Relaxed crystal structures

AlRh3O6 (R3), relaxed in r2SCAN:
{"group": "R3", "cell": {"a": 5.044, "c": 13.727}, "sites": [["Al", "3a", 0, 0, 0.35], ["Rh", "3a", 0, 0, 0.152], ["Rh", "3a", 0, 0, 0.6484], ["Rh", "3a", 0, 0, 0.8459], ["O", "9b", 0.3, 0.0134, 0.2527], ["O", "9b", 0.6991, 0.0219, 0.7456]]}

Co3AlO6 (R3), relaxed in r2SCAN:
{"group": "R3", "cell": {"a": 4.761, "c": 12.955}, "sites": [["Al", "3a", 0, 0, 0.351], ["Co", "3a", 0, 0, 0.1537], ["Co", "3a", 0, 0, 0.6507], ["Co", "3a", 0, 0, 0.8455], ["O", "9b", 0.3052, 0.0052, 0.2505], ["O", "9b", 0.697, 0.0045, 0.7495]]}

Rh(NO2)3 (R-3), relaxed in r2SCAN:
{"group": "R-3", "cell": {"a": 6.983, "c": 16.272}, "sites": [["Rh", "3a", 0, 0, 0], ["Rh", "3b", 0, 0, 0.5], ["N", "18f", 0.0429, 0.2669, 0.0708], ["O", "18f", 0.2427, 0.4011, 0.0918], ["O", "18f", 0.8933, 0.2944, 0.0901]]}

Rh(NO2)3 (R-3), relaxed in r2SCANh:
{"group": "R-3", "cell": {"a": 6.966, "c": 16.227}, "sites": [["Rh", "3a", 0, 0, 0], ["Rh", "3b", 0, 0, 0.5], ["N", "18f", 0.0441, 0.2672, 0.0708], ["O", "18f", 0.2426, 0.4013, 0.0918], ["O", "18f", 0.8948, 0.2945, 0.09]]}

Ir(NO2)3 (R-3), relaxed in r2SCAN:
{"group": "R-3", "cell": {"a": 6.982, "c": 16.237}, "sites": [["Ir", "3a", 0, 0, 0], ["Ir", "3b", 0, 0, 0.5], ["N", "18f", 0.0427, 0.266, 0.0704], ["O", "18f", 0.2443, 0.4019, 0.0915], ["O", "18f", 0.8941, 0.2949, 0.0901]]}

MgNi3O6 (Cmmm), relaxed in r2SCAN:
{"group": "Cmmm", "cell": {"a": 6.699, "b": 9.36, "c": 2.905}, "sites": [["Ni", "2a", 0, 0, 0], ["Ni", "4f", 0.25, 0.25, 0.5], ["Mg", "2b", 0.5, 0, 0], ["O", "8p", 0.1993, 0.1275, 0], ["O", "4j", 0, 0.3417, 0.5]]}

YCu3O6 (C2/m), relaxed in r2SCAN:
{"group": "C2/m", "cell": {"a": 6.049, "b": 8.075, "c": 6.051, "beta": 119.63}, "sites": [["Cu", "2a", 0, 0, 0], ["Cu", "4g", 0, 0.3312, 0], ["Y", "2d", 0, 0.5, 0.5], ["O", "4i", 0.3368, 0, 0.7803], ["O", "8j", 0.3095, 0.3353, 0.7838]]}

In(NO2)3 (R-3), relaxed in r2SCAN:
{"group": "R-3", "cell": {"a": 7.464, "c": 17.533}, "sites": [["In", "3a", 0, 0, 0], ["In", "3b", 0, 0, 0.5], ["N", "18f", 0.045, 0.279, 0.0729], ["O", "18f", 0.2361, 0.4019, 0.0872], ["O", "18f", 0.9141, 0.3116, 0.0977]]}

Rh(NO2)3 (R3), relaxed in r2SCAN:
{"group": "R3", "cell": {"a": 7.023, "c": 8.133}, "sites": [["Rh", "3a", 0, 0, 0], ["N", "9b", 0.9369, 0.7357, 0.1387], ["O", "9b", 0.7403, 0.6051, 0.183], ["O", "9b", 0.086, 0.7064, 0.1745]]}

Ir(NO2)3 (R3), relaxed in r2SCAN:
{"group": "R3", "cell": {"a": 7.007, "c": 8.109}, "sites": [["Ir", "3a", 0, 0, 0], ["N", "9b", 0.9378, 0.7362, 0.1379], ["O", "9b", 0.7383, 0.6037, 0.1841], ["O", "9b", 0.0851, 0.7036, 0.1743]]}

Rh(NO2)3 (R-3), relaxed in r2SCAN:
{"group": "R-3", "cell": {"a": 6.361, "c": 23.769}, "sites": [["Rh", "6c", 0, 0, 0.35], ["N", "18f", 1.0005, 0.258, 0.3976], ["O", "18f", 0.056, 0.4605, 0.3742], ["O", "18f", 0.9251, 0.2209, 0.4446]]}

Rh(NO2)3 (P63), relaxed in r2SCAN:
{"group": "P6_3", "cell": {"a": 6.907, "c": 6.949}, "sites": [["Rh", "2a", 0, 0, 0], ["N", "6c", 0.2612, 0.0359, 0.1531], ["O", "6c", 0.2666, 0.0382, 0.3369], ["O", "6c", 0.4201, 0.0556, 0.0671]]}
